Relaxed surfaces of Sr2EuSbO6 (P21/c)

Miller indices refer to the conventional cell with roughly a = 5.9 Å, b = 6.0 Å, c = 10.2 Å, beta = 125.0°. A slab's termination, or an adsorbate's site, needn't be the most stable one. Unless it was free, the lattice is the bulk crystal's, which may come from another functional.

A (11-1) slab (6 Eu, 36 O, 6 Sb and 12 Sr atoms, net moment 36 μB), relaxed in r2SCAN with the first 20 atoms held:
60
Lattice="8.3095 0 0 -0.0384 8.3324 0 0 0 26.5361" pbc="T T F"
O 6.006 8.014 11.896
O 0.337 6.009 12.026
O 1.87 3.613 12.128
O 3.745 6.303 12.052
Eu 4.097 4.076 12.361
Sb 8.252 4.076 12.361
Sb 4.078 8.242 12.361
Eu 8.233 8.242 12.361
O 6.324 4.539 12.595
O 4.449 1.85 12.67
O 7.857 2.143 12.697
O 2.189 0.139 12.826
Sr 2.004 6.256 14.248
Sr 2.016 2.168 14.327
O 0.275 4.364 14.304
O 4.473 7.886 14.29
Sr 6.178 1.773 14.561
O 3.683 4.388 14.598
Sr 6.152 6.018 14.64
O 7.881 7.909 14.584
O 5.969 4.151 7.752
O 0.067 1.85 7.978
O 3.921 2.194 8.049
O 1.834 8.049 7.979
Eu 8.169 4.07 8.108
Eu 4.067 8.307 8.136
Sb 4.146 4.097 8.364
Sb 8.255 8.284 8.373
O 6.349 0.018 8.559
O 2.183 4.234 8.555
O 4.18 6.057 8.612
O 8.135 6.331 8.579
Sr 2.037 2.115 10.028
Sr 2.022 6.313 10.088
O 0.333 0.281 10.236
O 4.567 3.778 10.218
Sr 6.178 6.051 10.279
O 3.757 0.254 10.388
Sr 6.194 1.859 10.406
O 7.931 3.799 10.363
O 0.357 1.799 16.233
O 5.989 3.736 16.167
O 3.662 2.111 16.271
O 1.812 7.718 16.27
Eu 8.263 4.043 16.544
Eu 4.061 8.198 16.524
Sb 8.193 8.205 16.535
Sb 4.039 4.044 16.551
O 6.316 0.371 16.72
O 4.45 5.97 16.795
O 7.77 6.276 16.849
O 2.141 4.353 17.041
Sr 2.037 1.948 18.304
Sr 1.928 6.493 18.377
O 0.268 0.102 18.479
Sr 6.176 2.014 18.491
O 4.437 3.742 18.494
Sr 6.117 5.663 18.543
O 3.616 0.045 18.64
O 7.742 3.833 18.684

A (10-1) slab (4 Eu, 24 O, 4 Sb and 8 Sr atoms, net moment 24 μB), relaxed in r2SCAN:
40
Lattice="5.9237 0 0 0 8.3095 0 0 0 26.942" pbc="T T F"
O 3.844 0.011 8.079
O 4.137 4.063 8.322
O 0.316 5.944 8.57
Sr 2.872 6.192 8.875
Sr 2.838 2.059 8.986
Eu 5.708 8.205 8.96
O 0.223 2.218 9.144
Sb 5.812 4.161 9.239
O 1.695 4.254 10.106
O 1.713 7.957 10.404
O 4.594 7.849 10.872
O 5.005 4.359 10.982
O 3.184 1.873 11.45
Sb 2.962 8.257 11.946
Sr 5.754 2.016 12.039
Eu 2.961 4.082 11.996
Sr 0.226 6.301 12.032
O 2.795 6.32 12.442
O 1.379 0.348 13.111
O 1.215 3.729 13.423
O 4.177 0.291 13.519
O 4.341 3.672 13.831
O 5.757 6.01 14.5
Sr 2.792 2.005 14.903
Sr 3.188 6.029 14.91
Eu 5.923 8.248 14.946
Sb 0.001 4.073 14.996
O 0.222 2.148 15.492
O 2.043 7.971 15.96
O 1.632 4.481 16.07
O 4.675 4.373 16.538
O 4.657 8.075 16.836
Sb 2.85 8.169 17.703
O 3.185 1.802 17.798
Sr 5.8 1.961 17.956
Eu 2.746 4.125 17.982
Sr 5.834 6.138 18.067
O 3.278 6.386 18.372
O 1.175 8.267 18.62
O 0.882 4.009 18.863

A (010) slab (4 Eu, 24 O, 4 Sb and 8 Sr atoms, net moment 24 μB), relaxed in r2SCAN:
40
Lattice="5.8601 0 0 0.0545 8.3093 0 0 0 27.049" pbc="T T F"
O 0.967 4.097 8.085
O 1.204 0.155 8.234
O 3.439 1.845 8.796
Sr 0.164 6.251 8.909
Eu 2.827 4.079 8.972
Sb 2.818 0.06 9.248
Sr 5.87 2.104 9.176
O 2.755 6.396 9.171
O 4.649 8.045 10.083
O 4.74 4.491 10.374
O 1.677 3.826 10.916
O 1.961 0.326 10.957
O 5.401 2.207 11.847
Sr 3.041 6.157 11.788
Eu 5.828 0.018 12.035
Sb 5.874 4.131 11.99
O 0.48 6.08 12.093
Sr 2.899 2.13 12.366
O 4.278 4.453 13.159
O 4.089 7.927 13.414
O 1.132 3.773 13.635
O 1.321 0.298 13.89
Sr 5.856 6.285 14.683
O 3.383 1.925 14.956
Eu 2.925 4.173 15.014
Sb 2.972 8.286 15.06
O 2.498 6.362 15.202
Sr 0.084 2.003 15.261
O 4.918 4.48 16.092
O 4.634 7.98 16.134
O 1.782 0.336 16.675
O 1.692 3.891 16.966
Sb 5.775 4.215 17.801
O 5.658 2.241 17.878
Sr 2.967 6.259 17.873
Sr 3.066 2.097 18.141
Eu 5.784 8.233 18.077
O 0.536 6 18.253
O 4.161 4.31 18.815
O 3.924 8.252 18.964

A (001) slab (4 Eu, 24 O, 4 Sb and 8 Sr atoms, net moment 24 μB), relaxed in r2SCAN with the first 18 atoms held:
40
Lattice="5.8601 0 0 0 5.9237 0 0 0 30.5563" pbc="T T F"
Sr 2.834 0.223 12.041
Sr 0.015 3.184 12.034
O 3.38 2.797 12.19
O 1.757 4.572 13.713
O 1.294 1.8 13.772
Eu 5.806 0 14.115
Sb 2.876 2.962 14.115
O 3.994 1.352 14.517
O 4.457 4.124 14.458
O 2.371 3.126 16.039
Sr 5.737 2.739 16.195
Sr 2.918 5.701 16.189
O 0.422 0.165 16.345
O 4.197 1.162 17.926
O 4.66 4.314 17.867
Sb 5.778 0 18.27
Eu 2.848 2.962 18.27
O 1.5 4.762 18.613
O 2.441 3.181 7.827
O 0.368 0.181 7.993
Sr 0.092 2.688 8.071
Sr 2.765 5.624 8.074
O 4.146 1.056 9.636
O 4.77 4.239 9.59
Eu 2.917 2.939 9.948
Sb 5.797 5.907 9.926
O 1.599 4.831 10.247
O 0.999 1.66 10.273
O 5.353 5.757 11.867
O 1.032 1.614 18.66
O 5.323 5.79 20.25
Sr 2.768 0.155 20.432
O 3.353 2.782 20.406
Sr 5.834 3.167 20.405
O 1.342 1.705 22.053
O 1.594 4.424 22.069
Sb 2.879 2.953 22.264
Eu 5.68 0.034 22.509
O 4.331 4.187 22.612
O 3.956 1.425 22.776

A (110) slab (6 Eu, 36 O, 6 Sb and 12 Sr atoms, net moment 36 μB), relaxed in r2SCAN with the first 25 atoms held:
60
Lattice="8.3325 0 0 4.1597 9.3126 0 0 0 27.2215" pbc="T T F"
O 4.589 1.323 11.447
Eu 4.249 5.551 11.405
Sb 8.416 5.551 11.405
O 10.347 5.039 11.524
O 8.887 7.377 12.057
Sr 2.376 2.702 12.44
Sr 6.465 2.661 12.507
O 4.031 7.335 12.817
O 6.207 9.099 12.834
O 4.581 4.24 13.235
O 8.129 4.98 13.292
Sb 4.269 9.266 13.263
Eu 8.435 9.266 13.263
O 6.503 0.121 13.692
O 8.679 1.885 13.709
Sr 6.246 6.559 14.019
Sr 10.334 6.518 14.087
O 3.823 1.843 14.469
O 2.363 4.181 15.002
Sb 4.294 3.67 15.122
Eu 8.461 3.67 15.122
O 8.122 7.897 15.079
O 6.225 3.158 15.241
O 4.627 8.755 15.164
O 4.766 5.496 15.774
O 8.528 3.414 8.018
Sr 6.692 4.717 8.801
Sr 2.148 4.573 8.909
O 6.13 1.486 9.085
O 7.981 9.243 9.085
Eu 8.348 1.916 9.467
O 4.483 3.692 9.547
O 8.682 6.125 9.545
Sb 4.258 1.721 9.6
O 3.96 6.786 9.662
O 2.315 2.119 9.888
Sr 10.234 8.263 10.106
Sr 6.1 8.332 10.432
O 7.904 3.689 10.796
O 8.133 0.441 11.292
O 6.49 6.027 11.274
Sr 2.278 0.773 16.217
Sr 6.641 0.756 16.196
O 8.379 5.433 16.65
O 10.388 7.247 16.738
O 8.732 2.305 16.798
Sb 8.456 7.382 16.887
O 4.02 2.978 17.01
Eu 4.348 7.285 17.335
O 8.637 9.256 17.464
O 6.665 7.326 17.553
Sr 2.183 4.523 17.869
Sr 6.296 4.603 17.904
O 8.3 0.085 18.278
O 6.469 2.109 18.627
O 4.182 5.671 18.629
Sb 8.485 1.956 18.694
Eu 4.314 1.67 18.81
O 2.122 1.844 18.942
O 8.494 3.772 19.257

A (12-1) slab (8 Eu, 48 O, 8 Sb and 16 Sr atoms, net moment 48 μB), relaxed in r2SCAN with the first 33 atoms held:
80
Lattice="8.3095 0 0 -0.0768 13.132 0 0 0 26.7913" pbc="T T F"
Sr 2.004 11.847 11.298
Sb 4.116 5.23 11.522
Eu 8.271 5.23 11.522
Sr 6.152 11.745 11.745
O 3.784 3.292 11.844
O 0.376 3.005 11.912
O 2.189 5.594 11.89
O 0.275 10.071 11.951
O 3.683 10.186 12.222
Sr 2.016 7.995 12.67
O 1.908 0.766 12.768
Eu 4.136 1.279 12.843
Sb 8.29 1.279 12.843
O 6.363 1.792 12.918
Sr 6.178 7.695 13.017
O 4.511 5.504 13.464
O 7.919 5.619 13.735
O 6.006 10.096 13.796
O 4.411 12.398 13.843
O 7.819 12.684 13.775
Sr 2.042 3.945 13.941
Sb 4.078 10.46 14.165
Eu 8.233 10.46 14.165
Sr 6.19 3.843 14.389
O 3.745 8.522 14.487
O 2.15 10.824 14.534
O 0.314 2.169 14.595
O 0.337 8.235 14.555
O 3.722 2.284 14.866
Sr 2.055 0.093 15.313
O 1.87 5.996 15.412
Eu 4.097 6.509 15.487
Sb 8.252 6.509 15.487
Sr 6.123 10.146 7.968
O 4.542 8.255 8.342
O 6.035 12.771 8.335
O 7.811 8.294 8.494
O 4.47 1.952 8.7
Sr 1.971 6.617 8.907
Eu -0.052 13.011 8.878
Sb 4.258 0.079 9
O 2.254 0.388 9.123
O 3.887 11.298 9.093
Sr 6.099 6.596 9.219
O 0.144 10.95 9.308
O 0.422 4.802 9.427
O 3.741 5.024 9.593
Sr 2.275 2.997 9.867
O 1.814 8.667 10.188
Eu 4.015 9.202 10.172
Sb 8.206 9.159 10.212
Sr 6.145 2.551 10.449
O 6.271 9.678 10.377
O 4.603 0.24 10.899
O 7.935 0.445 11.003
O 6.037 4.854 11.187
O 4.444 7.188 11.236
O 7.838 7.443 11.157
O 6.336 6.987 15.529
Sr 6.111 12.929 15.698
O 4.394 10.787 16.168
O 7.756 10.688 16.315
O 8.04 4.679 16.365
O 5.981 2.264 16.557
O 4.292 4.478 16.588
Sr 1.997 9.117 16.591
Sb 4.041 2.576 16.732
Eu 8.278 2.535 16.835
O 0.162 0.237 17.101
O 3.824 0.659 17.087
O 0.28 7.354 17.229
Sr 6.468 8.737 17.326
O 2.226 2.952 17.406
O 3.639 7.429 17.368
Sr 2.025 5.542 17.776
O 1.802 11.366 17.949
Sb 8.113 11.608 17.98
Eu 4.007 11.855 18.08
O 6.202 12.189 18.181
O 7.812 10.075 19.035
